Relaxed surfaces of GeTeMg2Pd2 (P-4m2)

Miller indices refer to the conventional cell with roughly a = 4.4 Å, c = 6.2 Å. A slab's termination, or an adsorbate's site, needn't be the most stable one. Unless it was free, the lattice is the bulk crystal's, which may come from another functional.

A (001) slab (2 Ge, 4 Mg, 4 Pd and 2 Te atoms), relaxed in r2SCAN+rVV10 with the first 6 atoms held:
12
Lattice="4.3223 0 0 0 4.3223 0 0 0 25.2417" pbc="T T F"
Ge 0 0 10.312
Mg 2.161 2.161 10.312
Pd 0 2.161 11.777
Mg 0 0 13.465
Te 2.161 2.161 13.465
Pd 2.161 0 15.153
Te 2.161 2.161 7.013
Mg 0 0 7.369
Pd 2.161 0 8.86
Ge 0 0 16.612
Mg 2.161 2.161 16.6
Pd 0 2.161 17.921

A (100) slab (8 Ge, 16 Mg, 16 Pd and 8 Te atoms), relaxed in r2SCAN+rVV10:
48
Lattice="7.6442 0 0 2.7563 7.13 0 0 0 31.6092" pbc="T T F"
Te 9.068 3.702 7.122
Mg 4.963 0.896 8.598
Pd 7.124 2.372 8.681
Pd 3.012 4.792 9.06
Mg 2.204 2.018 9.178
Mg 7.777 5.045 9.172
Ge 0.13 0.078 9.298
Ge 5.221 3.808 9.299
Pd 5.367 6.41 9.299
Mg 6.546 1.974 11.367
Pd 4.027 2.878 11.359
Pd 9.235 6.429 11.358
Te 3.885 0.151 11.482
Mg 4.059 5.511 11.535
Te 9.041 3.686 11.56
Ge 7.654 0.129 13.597
Mg 2.661 1.943 13.632
Ge 5.224 3.676 13.599
Mg 7.869 5.492 13.631
Pd 7.616 2.708 13.654
Pd 5.246 6.326 13.654
Te 3.842 0.122 15.809
Mg 6.435 1.9 15.835
Pd 4.018 2.863 15.806
Te 9.042 3.687 15.8
Mg 3.991 5.465 15.774
Pd 9.218 6.428 15.803
Ge 7.668 0.111 18.01
Mg 2.669 1.927 17.978
Pd 7.69 2.761 17.956
Ge 5.21 3.694 18.012
Mg 7.862 5.508 17.977
Pd 5.172 6.273 17.955
Te 3.841 0.121 20.049
Mg 6.503 1.946 20.074
Te 1.441 3.716 20.127
Mg 4.102 5.539 20.242
Pd 4.035 2.864 20.251
Pd 9.228 6.443 20.251
Ge 7.665 0.243 22.31
Pd 7.811 2.845 22.31
Ge 5.33 3.643 22.311
Mg 2.577 1.48 22.437
Mg 7.404 5.583 22.431
Pd 5.456 1.227 22.55
Pd 4.68 5.937 22.928
Mg 2.519 4.461 23.011
Te 3.868 0.137 24.487

A (102) slab (5 Ge, 10 Mg, 10 Pd and 5 Te atoms), relaxed in r2SCAN+rVV10 with the first 9 atoms held:
30
Lattice="4.3223 0 0 0 10.6996 0 0 0 27.055" pbc="T T F"
Pd 0 1.106 12.344
Ge 0 3.715 12.254
Mg 0 9.065 12.254
Pd 2.161 4.578 13.437
Mg 2.161 1.969 13.527
Te 2.161 7.319 13.527
Ge 0 0.223 14.801
Mg 0 5.573 14.801
Pd 0 8.314 14.891
Ge 0 10.405 7.55
Pd 0 7.922 7.557
Pd 2.161 0.711 8.282
Te 2.161 3.519 8.362
Mg 2.161 8.787 8.541
Mg 0 1.935 9.659
Pd 0 4.607 9.692
Ge 0 7.127 9.903
Mg 2.161 5.331 10.904
Te 2.161 0.099 10.959
Pd 2.161 8.009 10.975
Mg 2.161 9.211 15.83
Te 2.161 3.901 16.146
Pd 2.161 1.077 16.223
Pd 0 5.179 17.321
Ge 0 7.668 17.473
Mg 0 10.34 17.598
Mg 0 2.521 17.717
Mg 2.161 6.208 18.382
Pd 2.161 8.876 18.375
Te 2.161 0.941 19.092

A (101) slab (4 Ge, 8 Mg, 8 Pd and 4 Te atoms), relaxed in r2SCAN+rVV10 with the first 12 atoms held:
24
Lattice="4.3223 0 0 0 7.6442 0 0 0 26.7975" pbc="T T F"
Te 2.161 1.378 10.725
Ge 0 5.2 10.725
Pd 2.161 6.408 11.553
Pd 0 2.771 11.68
Mg 0 0.156 12.508
Mg 2.161 3.978 12.508
Ge 0 2.756 14.29
Te 2.161 6.578 14.29
Pd 2.161 3.964 15.118
Pd 0 0.327 15.245
Mg 2.161 1.534 16.073
Mg 0 5.356 16.073
Te 2.161 3.762 7.133
Ge 0 7.597 7.65
Pd 2.161 1.12 8
Pd 0 5.168 8.138
Mg 0 2.645 8.888
Mg 2.161 6.252 8.967
Te 2.161 4.076 17.91
Ge 0 0.261 17.996
Pd 2.161 1.469 18.659
Pd 0 5.454 18.677
Mg 0 2.726 19.424
Mg 2.161 6.708 19.429

A (103) slab (6 Ge, 12 Mg, 12 Pd and 6 Te atoms), relaxed in r2SCAN+rVV10 with the first 14 atoms held:
36
Lattice="4.3223 0 0 0 14.4185 0 0 0 26.9772" pbc="T T F"
Te 2.161 2.192 11.312
Ge 0 9.401 11.312
Mg 0 0.248 12.257
Mg 2.161 7.458 12.257
Pd 2.161 10.042 12.629
Pd 0 2.93 12.83
Ge 0 5.514 13.202
Te 2.161 12.723 13.202
Mg 2.161 3.571 14.147
Mg 0 10.78 14.147
Pd 2.161 6.154 14.519
Pd 0 13.462 14.72
Ge 0 1.627 15.092
Te 2.161 8.836 15.092
Pd 0 0.072 7.415
Ge 0 2.499 7.879
Mg 2.161 0.704 8.555
Pd 2.161 3.333 8.792
Pd 0 10.715 9.178
Te 2.161 6.069 9.404
Ge 0 13.207 9.526
Mg 0 4.268 10.359
Mg 2.161 11.316 10.371
Pd 2.161 13.892 10.798
Pd 0 6.89 10.896
Mg 2.161 14.108 15.833
Mg 0 6.898 15.931
Pd 0 9.799 16.494
Pd 2.161 2.146 16.568
Ge 0 12.268 17.11
Te 2.161 5.276 17.187
Mg 0 3.42 17.541
Mg 2.161 10.682 17.701
Mg 0 0.463 17.861
Pd 2.161 13.279 18.243
Te 2.161 1.562 19.302
